Relaxed structures: Cu3PSb

Hydrostatic pressure was applied to Cu3PSb. The atoms and the lattice relaxed at each pressure.

Cu3PSb (P-6m2), at 5 GPa, relaxed in PBEsol (GPAW):
{"group": "P-6m2", "cell": {"a": 3.895, "c": 6.663}, "sites": [["Cu", "1f", "2/3", "1/3", 0.5], ["Cu", "2g", 0, 0, 0.1804], ["P", "1b", 0, 0, 0.5], ["Sb", "1e", "2/3", "1/3", 0]]}

Cu3PSb (P-6m2), at 10 GPa, relaxed in PBEsol (GPAW):
{"group": "P-6m2", "cell": {"a": 3.827, "c": 6.625}, "sites": [["Cu", "1f", "2/3", "1/3", 0.5], ["Cu", "2g", 0, 0, 0.1814], ["P", "1b", 0, 0, 0.5], ["Sb", "1e", "2/3", "1/3", 0]]}

Cu3PSb (P-6m2), at 15 GPa, relaxed in PBEsol (GPAW):
{"group": "P-6m2", "cell": {"a": 3.771, "c": 6.589}, "sites": [["Cu", "1f", "2/3", "1/3", 0.5], ["Cu", "2g", 0, 0, 0.1823], ["P", "1b", 0, 0, 0.5], ["Sb", "1e", "2/3", "1/3", 0]]}
